Relaxed structures from a DFT study of F on As's site in In3AlAs4 (P-43m)

They can include metastable forms and reference structures, such as a clean host or a free molecule. Learned potentials proposed many of the starting structures, and made any amorphous part.

A periodic cell (6 Al, 23 As, 1 F and 18 In atoms, charge -4), relaxed in HSE06:
48
Lattice="-5.9727 -5.9727 5.9727 -5.9727 5.9727 5.9727 -5.9727 0 -11.9455" pbc="T T T"
In -8.925 0.007 -8.864
As -7.253 1.547 -7.556
As -10.4 -1.482 -7.288
Al -5.969 0.031 -6.066
Al -11.918 -0.042 -5.954
In -8.859 2.936 -5.996
In -9.185 -3.19 -5.353
F -11.319 -5.069 -5.28
As -13.237 -1.511 -4.451
As -7.346 -1.323 -4.544
As -10.5 1.455 -4.54
In -11.287 -3.219 -3.247
In -3.067 0.023 -3.093
In -8.94 0.027 -2.951
In -6.003 -2.9 -2.944
In -14.79 -0.006 -2.95
In -11.963 2.918 -2.892
As -10.466 4.617 -1.531
As -4.518 -1.386 -1.398
As -10.531 -1.336 -1.366
As -7.371 1.499 -1.405
As -13.494 1.532 -1.262
In -8.9 -2.873 -0.006
Al -12.012 0.024 0.043
Al -5.945 0.068 0.016
In -9.054 3.009 -0.047
As -10.521 -4.47 1.34
As -4.481 1.442 1.433
As -7.427 4.533 1.396
As -7.342 -1.357 1.481
As -13.501 -1.327 1.502
As -10.558 1.474 1.482
In -15.195 0.551 2.761
In -11.985 -2.921 2.915
In -5.971 2.975 2.945
In -8.974 0.044 3.001
In -5.9 -2.925 3.052
As -7.506 -4.527 4.425
As -4.519 4.485 4.491
As -10.525 -1.414 4.554
As -7.39 1.44 4.559
As -13.354 1.469 4.583
Al -6.225 5.758 5.731
In -8.901 -2.911 6.01
Al -11.944 0.059 5.989
In -9.003 2.943 6.005
As -7.458 4.466 7.432
As -10.508 1.398 7.485

A periodic cell (6 Al, 23 As, 1 F and 18 In atoms, charge -3, net moment 1 μB), relaxed in HSE06:
48
Lattice="-5.9727 -5.9727 5.9727 -5.9727 5.9727 5.9727 -5.9727 0 -11.9455" pbc="T T T"
In -8.964 -0.042 -8.834
As -7.363 1.519 -7.47
As -10.398 -1.564 -7.218
Al -5.992 0.041 -6.046
In -8.914 2.996 -5.961
Al -11.914 -0.068 -5.937
In -9.024 -3.309 -5.436
F -11.296 -5.035 -5.266
As -7.357 -1.348 -4.548
As -10.503 1.451 -4.536
As -13.198 -1.573 -4.438
In -11.396 -3.31 -3.09
In -3.091 0.031 -3.099
In -5.984 -2.9 -2.951
In -14.791 -0.041 -2.983
In -8.93 0.03 -2.96
In -11.927 2.993 -2.947
As -10.462 4.702 -1.567
As -4.517 -1.387 -1.397
As -10.512 -1.347 -1.383
As -13.404 1.506 -1.376
As -7.377 1.506 -1.414
In -9.044 3.057 -0.082
In -8.903 -2.876 0.007
Al -11.979 0.032 0.014
Al -5.951 0.065 0.017
As -10.554 -4.447 1.351
As -1.496 -1.476 1.446
As -10.539 1.497 1.447
As -7.435 4.543 1.404
As -7.336 -1.37 1.489
As -13.508 -1.272 1.492
As -4.49 1.425 1.458
In -15.163 0.636 2.744
In -12.004 -2.886 2.928
In -8.973 0.05 2.989
In -5.982 2.971 2.955
In -5.898 -2.948 3.06
As -7.523 -4.526 4.415
As -4.539 4.513 4.488
As -10.512 -1.414 4.559
As -7.383 1.418 4.57
As -13.36 1.485 4.572
Al -6.223 5.808 5.738
In -8.903 -2.939 6.02
Al -11.954 0.041 5.979
In -8.994 2.94 6
As -10.505 1.389 7.468

A periodic cell (6 Al, 24 As and 18 In atoms), relaxed in DD-RSH-CAM:
48
Lattice="-5.9727 -5.9727 5.9727 -5.9727 5.9727 5.9727 -5.9727 0 -11.9455" pbc="T T T"
As -10.515 -1.428 -7.401
As -7.401 1.431 -7.407
In -8.959 -2.99 -5.974
Al -5.977 0.002 -5.971
In -8.96 2.982 -5.974
As -10.516 -4.543 -4.54
As -7.405 -1.431 -4.542
As -10.517 1.43 -4.54
As -4.544 1.429 -4.541
In -11.944 -2.983 -2.987
In -5.972 -2.986 -2.987
In -8.96 -0.002 -2.985
In -2.986 -0.002 -2.988
In -11.944 2.99 -2.986
In -5.972 2.987 -2.987
As -16.488 -1.428 -1.428
As -10.517 -1.427 -1.426
As -4.542 -1.429 -1.43
As -13.373 1.431 -1.434
As -7.4 1.429 -1.432
As -10.517 4.546 -1.426
In -8.959 -2.99 -0.001
Al -11.949 0.002 0.002
Al -5.971 0.002 0.001
Al -0.001 0.002 0.001
In -8.959 2.983 -0.001
As -13.377 -1.431 1.431
As -7.402 -1.429 1.427
As -1.431 -1.43 1.429
As -10.517 1.429 1.432
As -4.544 1.431 1.434
As -7.402 4.543 1.427
In -5.973 -2.983 2.986
In -14.933 -0.002 2.987
In -8.958 -0.002 2.985
In -2.986 -0.002 2.986
In -5.973 2.989 2.986
As -7.401 -4.543 4.539
As -10.514 -1.429 4.543
As -13.374 1.429 4.54
As -7.401 1.43 4.539
In -8.959 -2.99 5.972
Al -11.943 0.002 5.973
Al -5.974 0.002 5.974
In -8.959 2.982 5.972
As -7.403 -1.43 7.402
As -10.517 1.432 7.407
In -8.959 -0.002 8.959

A periodic cell (6 Al, 23 As, 1 F and 18 In atoms, charge +2), relaxed in DD-RSH-CAM:
48
Lattice="-5.9727 -5.9727 5.9727 -5.9727 5.9727 5.9727 -5.9727 0 -11.9455" pbc="T T T"
As -7.378 -1.404 -10.526
As -7.424 1.372 -7.403
In -8.736 -2.771 -6.214
Al -11.941 0.032 -5.966
In -8.999 2.979 -5.995
Al -11.919 -5.917 -5.945
Al -5.937 0.043 -5.941
F -10.948 -4.893 -4.996
As -7.364 -1.407 -4.507
As -10.506 1.418 -4.54
As -4.523 1.433 -4.515
In -8.944 0.03 -2.983
In -2.969 -0.021 -2.966
In -11.954 2.981 -3.03
In -12.186 -2.761 -2.764
As -13.367 1.375 -1.454
As -16.506 -1.404 -1.407
As -10.466 -1.402 -1.396
As -4.541 -1.414 -1.412
As -7.392 1.442 -1.432
As -10.566 4.539 -1.426
In -8.953 -2.989 0.049
Al -11.904 0.047 0.029
Al -5.977 0.008 0.003
In -8.933 2.992 0.008
As -13.361 -1.437 1.366
As -7.387 -1.423 1.433
As -10.475 1.438 1.442
As -4.565 1.436 1.44
As -7.39 4.561 1.426
In -3.021 -0.03 2.942
In -11.926 -2.98 2.993
In -5.997 -3.033 2.96
In -8.936 -0.016 3.004
In -11.884 2.99 2.988
In -5.981 3.005 2.997
In -14.68 -0.241 3.227
As -4.607 -1.441 4.538
As -7.391 1.433 4.548
As -7.393 -4.555 4.551
As -10.518 -1.417 4.551
As -13.332 1.486 4.577
In -8.992 -3.033 5.939
Al -11.916 0.005 5.994
In -8.932 3.006 5.959
As -7.416 -1.438 7.339
As -10.488 1.445 7.385
In -9 -0.03 8.933

A periodic cell (6 Al, 23 As, 1 F and 18 In atoms, charge +1, net moment 1 μB), relaxed in DD-RSH-CAM:
48
Lattice="-5.9727 -5.9727 5.9727 -5.9727 5.9727 5.9727 -5.9727 0 -11.9455" pbc="T T T"
As -7.424 1.38 -7.428
As -10.504 -1.564 -7.268
Al -11.927 -0.02 -5.963
Al -5.913 0.024 -6.024
In -8.991 2.996 -6.005
In -8.842 -3.074 -5.847
F -11.351 -4.846 -4.815
As -7.309 -1.406 -4.559
As -10.507 1.418 -4.552
As -4.542 1.452 -4.568
In -14.951 -0.026 -2.961
In -8.903 0.01 -3.034
In -3.008 -0.012 -3.021
In -11.93 3.003 -3.003
In -12.06 -2.922 -2.922
As -10.468 4.654 -1.566
As -10.431 -1.46 -1.48
As -4.521 -1.42 -1.415
As -13.34 1.395 -1.438
As -7.382 1.432 -1.445
As -16.549 -1.352 -1.348
In -8.943 3.044 -0.083
In -8.906 -3.002 0.007
Al -11.879 -0.014 -0.049
Al -5.961 0.011 0.007
Al -0.145 0.048 0.065
As -13.351 -1.419 1.346
As -7.361 -1.437 1.432
As -10.469 1.445 1.364
As -7.4 4.546 1.414
As -4.564 1.415 1.494
In -14.802 0.122 2.89
In -11.947 -2.965 2.974
In -5.964 -3.015 3.007
In -3.049 -0.104 3.029
In -8.936 0.001 2.955
In -11.867 2.994 2.967
In -5.986 3.023 3.029
As -7.452 -4.551 4.513
As -10.51 -1.416 4.524
As -7.384 1.397 4.549
As -13.297 1.462 4.543
In -9.013 -3.033 5.958
Al -11.926 -0.019 5.976
In -8.969 2.939 5.96
As -7.425 -1.454 7.363
As -10.513 1.402 7.414
As -7.457 4.497 7.414

A periodic cell (6 Al, 23 As, 1 F and 18 In atoms), relaxed in DD-RSH-CAM:
48
Lattice="-5.9727 -5.9727 5.9727 -5.9727 5.9727 5.9727 -5.9727 0 -11.9455" pbc="T T T"
In -9.032 -0.162 -8.843
As -7.438 1.383 -7.409
As -10.424 -1.663 -7.138
Al -5.886 -0.009 -6.074
Al -11.897 -0.055 -5.959
In -8.976 3.017 -5.963
In -8.913 -3.358 -5.525
F -11.581 -4.825 -4.793
As -7.293 -1.45 -4.635
As -4.558 1.464 -4.601
As -10.507 1.423 -4.539
In -8.848 -0.015 -3.088
In -3.031 -0.009 -3.062
In -11.894 3.036 -2.957
In -12.069 -2.921 -2.905
In -14.92 0.017 -2.913
As -10.37 4.778 -1.691
As -10.383 -1.473 -1.504
As -7.37 1.43 -1.459
As -4.5 -1.421 -1.41
As -13.323 1.452 -1.394
As -16.55 -1.332 -1.321
In -8.954 3.091 -0.159
Al -11.867 -0.037 -0.083
In -8.858 -3.04 -0.021
Al -5.951 0.014 0.014
Al -0.25 0.019 0.052
As -10.462 1.474 1.323
As -13.347 -1.374 1.374
As -7.348 -1.449 1.436
As -7.399 4.533 1.402
As -4.545 1.391 1.531
In -14.883 0.456 2.591
In -8.934 0.022 2.924
In -11.949 -2.944 2.959
In -11.87 3.009 2.971
In -5.975 3.031 3.038
In -5.929 -2.979 3.059
As -7.486 -4.548 4.477
As -10.487 -1.415 4.522
As -13.291 1.409 4.497
As -7.367 1.38 4.551
In -9.01 -3.041 5.976
Al -11.928 -0.019 5.963
In -8.985 2.896 5.971
As -7.436 -1.444 7.386
As -10.536 1.387 7.445
As -7.493 4.452 7.44

A periodic cell (6 Al, 23 As, 1 F and 18 In atoms, charge -1, net moment 1 μB), relaxed in DD-RSH-CAM:
48
Lattice="-5.9727 -5.9727 5.9727 -5.9727 5.9727 5.9727 -5.9727 0 -11.9455" pbc="T T T"
In -8.977 -0.097 -8.853
As -7.413 1.454 -7.411
As -10.421 -1.616 -7.201
Al -5.98 0.012 -6.031
Al -11.905 -0.087 -5.925
In -8.945 3.029 -5.942
In -8.907 -3.269 -5.611
F -11.239 -4.988 -5.268
As -4.626 1.518 -4.597
As -13.199 -1.605 -4.453
As -7.341 -1.411 -4.538
As -10.506 1.429 -4.539
In -3.103 0.011 -3.09
In -11.589 -3.248 -2.953
In -14.822 -0.088 -2.986
In -8.927 0.004 -2.985
In -11.904 3.03 -2.972
In -5.951 -2.976 -2.949
As -10.449 4.765 -1.608
As -10.472 -1.4 -1.382
As -4.518 -1.424 -1.403
As -13.347 1.446 -1.421
As -7.386 1.465 -1.432
In -9.002 3.087 -0.121
In -8.888 -2.957 0.025
Al -11.955 -0.001 0.011
Al -5.957 0.022 0.006
As -10.502 1.485 1.386
As -7.429 4.536 1.415
As -7.332 -1.417 1.479
As -13.523 -1.232 1.489
As -4.508 1.381 1.468
In -15.162 0.664 2.717
In -5.908 -3.01 3.045
In -12.028 -2.869 2.958
In -8.961 0.022 2.968
In -5.993 2.942 2.965
As -7.515 -4.563 4.424
As -4.559 4.509 4.5
As -10.497 -1.429 4.564
As -13.364 1.424 4.552
As -7.371 1.368 4.575
Al -6.172 5.86 5.786
In -8.918 -3.001 6.009
Al -11.949 -0.006 5.977
In -8.97 2.921 5.986
As -10.489 1.357 7.445
As -7.448 4.503 7.404

A periodic cell (6 Al, 23 As, 1 F and 18 In atoms, charge +1, net moment 1 μB), relaxed in DD-RSH-CAM:
48
Lattice="-5.9727 -5.9727 5.9727 -5.9727 5.9727 5.9727 -5.9727 0 -11.9455" pbc="T T T"
As -7.411 1.384 -7.41
As -10.499 -1.53 -7.288
Al -11.916 -0.002 -5.954
Al -5.921 0.022 -5.989
In -8.971 2.997 -5.98
In -8.847 -3.03 -5.87
F -11.119 -4.917 -5.027
As -7.317 -1.409 -4.514
As -10.508 1.434 -4.532
As -4.562 1.469 -4.539
In -14.931 -0.031 -2.976
In -8.911 0.027 -3.009
In -3.014 -0.006 -3.016
In -11.932 3.018 -2.978
In -12.045 -2.844 -2.818
As -10.474 4.669 -1.539
As -10.411 -1.408 -1.399
As -4.516 -1.418 -1.404
As -13.351 1.4 -1.423
As -7.382 1.444 -1.427
In -8.944 3.055 -0.066
In -8.897 -3.007 0.044
Al -11.899 0.013 0.006
Al -5.96 0.007 0.009
Al -0.078 -0.002 -0.015
As -13.384 -1.384 1.394
As -10.473 1.466 1.4
As -7.396 4.549 1.429
As -7.355 -1.426 1.454
As -4.547 1.408 1.474
In -14.879 0.201 2.882
In -5.955 -3.014 3.01
In -11.961 -2.935 3.001
In -3.018 -0.081 3.01
In -8.941 0.005 2.974
In -11.881 2.984 3.016
In -5.984 2.988 3.004
As -7.434 -4.565 4.507
As -10.492 -1.418 4.554
As -13.312 1.442 4.574
As -7.383 1.401 4.558
As -4.568 4.558 4.565
In -8.976 -3.041 5.964
Al -11.914 -0.016 5.997
In -8.947 2.962 5.972
As -7.386 -1.463 7.371
As -10.493 1.417 7.418
As -7.416 4.523 7.405

A periodic cell (6 Al, 23 As, 1 F and 18 In atoms, charge -2), relaxed in DD-RSH-CAM:
48
Lattice="-5.9727 -5.9727 5.9727 -5.9727 5.9727 5.9727 -5.9727 0 -11.9455" pbc="T T T"
In -8.992 -0.104 -8.83
As -7.471 1.452 -7.364
As -10.386 -1.655 -7.173
Al -5.979 0.011 -6.041
Al -11.895 -0.127 -5.914
In -8.95 3.043 -5.906
In -8.812 -3.361 -5.597
F -11.266 -4.978 -5.323
As -4.621 1.527 -4.618
As -7.33 -1.39 -4.549
As -10.508 1.421 -4.541
As -13.166 -1.652 -4.421
In -3.116 0.007 -3.112
In -14.805 -0.105 -3.01
In -8.929 -0.003 -2.979
In -11.867 3.044 -2.976
In -11.56 -3.364 -2.875
In -5.964 -2.955 -2.944
As -10.422 4.787 -1.623
As -13.302 1.437 -1.488
As -10.496 -1.388 -1.377
As -4.512 -1.417 -1.393
As -7.385 1.474 -1.426
In -9.035 3.08 -0.128
In -8.887 -2.926 0.018
Al -11.966 -0.004 0.014
Al -5.954 0.037 0.011
As -1.473 -1.461 1.437
As -10.519 1.487 1.401
As -7.434 4.523 1.404
As -7.32 -1.403 1.491
As -13.548 -1.204 1.519
As -4.498 1.385 1.469
In -15.227 0.822 2.666
In -12.041 -2.869 2.93
In -8.97 0.027 2.975
In -5.99 2.941 2.966
In -5.892 -3.001 3.059
As -7.534 -4.56 4.401
As -13.385 1.435 4.54
As -4.556 4.511 4.498
As -10.508 -1.437 4.564
As -7.36 1.355 4.586
Al -6.198 5.855 5.757
In -8.904 -2.988 6.016
Al -11.967 0.001 5.962
In -8.962 2.919 5.995
As -10.497 1.351 7.44

A periodic cell (6 Al, 23 As, 1 F and 18 In atoms, charge -4), relaxed in DD-RSH-CAM:
48
Lattice="-5.9727 -5.9727 5.9727 -5.9727 5.9727 5.9727 -5.9727 0 -11.9455" pbc="T T T"
In -8.928 0.007 -8.86
As -7.243 1.548 -7.566
As -10.406 -1.476 -7.279
Al -5.965 0.035 -6.079
Al -11.924 -0.042 -5.952
In -8.848 2.923 -5.994
In -9.186 -3.179 -5.354
F -11.312 -5.099 -5.275
As -7.345 -1.312 -4.561
As -13.238 -1.502 -4.45
As -10.514 1.458 -4.549
In -11.296 -3.203 -3.246
In -3.058 0.019 -3.088
In -6.01 -2.901 -2.953
In -8.952 0.025 -2.962
In -14.79 -0.005 -2.94
In -11.965 2.917 -2.886
As -10.464 4.623 -1.54
As -4.522 -1.386 -1.397
As -10.547 -1.33 -1.366
As -7.371 1.493 -1.406
As -13.497 1.535 -1.252
In -9.054 3.011 -0.05
In -8.909 -2.88 -0.016
Al -12.021 0.026 0.045
Al -5.944 0.071 0.014
As -10.522 -4.48 1.336
As -4.482 1.44 1.429
As -7.419 4.534 1.391
As -7.345 -1.353 1.469
As -13.502 -1.329 1.499
As -10.565 1.47 1.475
In -15.186 0.548 2.756
In -11.983 -2.926 2.912
In -5.964 2.976 2.949
In -5.903 -2.915 3.047
In -8.977 0.044 3.001
As -7.49 -4.53 4.437
As -4.512 4.485 4.507
As -10.531 -1.413 4.558
As -7.389 1.438 4.563
As -13.35 1.458 4.583
Al -6.204 5.766 5.752
In -8.898 -2.911 6.008
Al -11.943 0.063 5.993
In -9.004 2.942 6.01
As -7.453 4.472 7.436
As -10.511 1.391 7.492

A periodic cell (6 Al, 23 As, 1 F and 18 In atoms, charge -3, net moment 1 μB), relaxed in DD-RSH-CAM:
48
Lattice="-5.9727 -5.9727 5.9727 -5.9727 5.9727 5.9727 -5.9727 0 -11.9455" pbc="T T T"
In -8.964 -0.044 -8.833
As -7.361 1.522 -7.472
As -10.396 -1.564 -7.211
Al -5.989 0.045 -6.054
In -8.91 2.995 -5.958
Al -11.912 -0.071 -5.936
In -9.015 -3.295 -5.447
F -11.296 -5.054 -5.272
As -7.353 -1.34 -4.558
As -10.513 1.451 -4.546
As -13.189 -1.573 -4.44
In -11.403 -3.296 -3.077
In -3.084 0.029 -3.096
In -5.987 -2.903 -2.955
In -14.788 -0.049 -2.982
In -8.94 0.028 -2.966
In -11.925 2.992 -2.939
As -10.463 4.709 -1.568
As -4.518 -1.384 -1.394
As -10.528 -1.342 -1.378
As -13.405 1.502 -1.373
As -7.378 1.501 -1.414
In -9.047 3.056 -0.083
In -8.908 -2.881 0.001
Al -11.991 0.033 0.021
Al -5.951 0.071 0.014
As -10.556 -4.453 1.345
As -1.487 -1.474 1.448
As -10.545 1.492 1.443
As -7.428 4.542 1.399
As -7.335 -1.364 1.48
As -13.512 -1.266 1.495
As -4.49 1.421 1.456
In -15.17 0.636 2.742
In -12.006 -2.887 2.923
In -8.975 0.047 2.99
In -5.979 2.971 2.958
In -5.897 -2.943 3.054
As -7.512 -4.527 4.425
As -4.538 4.516 4.498
As -10.52 -1.412 4.564
As -7.377 1.41 4.574
As -13.36 1.476 4.569
Al -6.208 5.819 5.756
In -8.904 -2.936 6.02
Al -11.956 0.045 5.978
In -8.992 2.94 6.001
As -10.506 1.38 7.469

A periodic cell (6 Al, 23 As, 1 F and 18 In atoms, charge +2), relaxed in DD-RSH-CAM:
48
Lattice="-5.9727 -5.9727 5.9727 -5.9727 5.9727 5.9727 -5.9727 0 -11.9455" pbc="T T T"
As -7.423 1.354 -7.406
In -8.711 -2.746 -6.228
Al -11.942 0.025 -5.957
In -8.999 2.974 -6.015
Al -11.92 -5.941 -5.916
Al -5.928 0.043 -5.928
F -10.949 -4.991 -4.899
As -7.354 -1.396 -4.497
As -10.511 1.422 -4.546
As -4.505 1.432 -4.501
In -8.946 0.045 -2.975
In -2.957 -0.017 -2.96
In -11.971 2.971 -3.029
In -12.189 -2.765 -2.754
As -13.375 1.362 -1.453
As -10.458 -1.408 -1.394
As -4.537 -1.412 -1.413
As -7.387 1.449 -1.427
As -10.577 4.53 -1.429
Al -11.904 0.035 0.033
Al -5.978 0.003 0.006
In -8.941 2.993 0.005
In -8.944 -2.994 0.058
As -13.37 -1.447 1.365
As -7.381 -1.43 1.443
As -10.478 1.435 1.449
As -4.576 1.443 1.442
As -7.402 4.558 1.421
In -3.029 -0.028 2.934
In -11.925 -2.983 2.991
In -6.003 -3.044 2.966
In -8.936 -0.023 3.004
In -11.88 2.986 2.999
In -5.998 3.005 2.996
In -14.711 -0.233 3.205
As -10.521 -1.42 4.544
As -4.612 -1.445 4.532
As -7.394 1.424 4.542
As -7.384 -4.561 4.571
As -13.34 1.474 4.572
As -4.572 4.562 4.562
In -8.998 -3.033 5.936
In -8.942 2.991 5.947
Al -11.927 0.001 5.99
As -7.423 -1.447 7.345
As -10.495 1.45 7.383
As -7.402 4.545 7.391
In -9.014 -0.031 8.93

A periodic cell (6 Al, 23 As, 1 F and 18 In atoms, charge +1, atomic moments summing to 0.5 μB), relaxed in r2SCAN+rVV10:
48
Lattice="-5.9727 -5.9727 5.9727 -5.9727 5.9727 5.9727 -5.9727 0 -11.9455" pbc="T T T"
As -7.442 1.374 -7.423
As -10.489 -1.571 -7.271
Al -11.92 -0.029 -5.967
Al -5.923 0.009 -6.024
In -9.002 2.991 -5.991
In -8.854 -3.112 -5.828
F -11.344 -4.793 -4.797
As -4.559 1.451 -4.558
As -7.318 -1.421 -4.547
As -10.517 1.414 -4.54
In -8.905 0.009 -3.03
In -3.013 -0.011 -3.023
In -11.925 3.013 -2.987
In -12.087 -2.926 -2.919
As -10.455 4.663 -1.568
As -10.423 -1.484 -1.487
As -4.515 -1.422 -1.416
As -13.341 1.395 -1.446
As -7.382 1.428 -1.438
As -16.535 -1.343 -1.344
Al -11.877 -0.029 -0.061
In -8.944 3.039 -0.082
In -8.907 -3.018 0.022
Al -5.957 0.006 0.015
Al -0.153 0.054 0.061
As -13.355 -1.421 1.347
As -7.371 -1.44 1.434
As -10.472 1.447 1.363
As -7.407 4.542 1.415
As -4.563 1.431 1.498
In -14.823 0.155 2.854
In -11.959 -2.963 2.981
In -5.968 -3.001 3.014
In -3.052 -0.101 3.02
In -8.93 0.011 2.954
In -11.867 2.993 2.981
In -5.986 3.037 3.036
As -7.458 -4.547 4.508
As -10.513 -1.411 4.516
As -7.377 1.408 4.548
As -13.306 1.458 4.545
In -9.016 -3.029 5.948
Al -11.935 -0.013 5.976
In -8.964 2.938 5.96
As -7.431 -1.457 7.356
As -10.52 1.417 7.42
As -7.456 4.497 7.422
In -8.976 -0.021 8.972
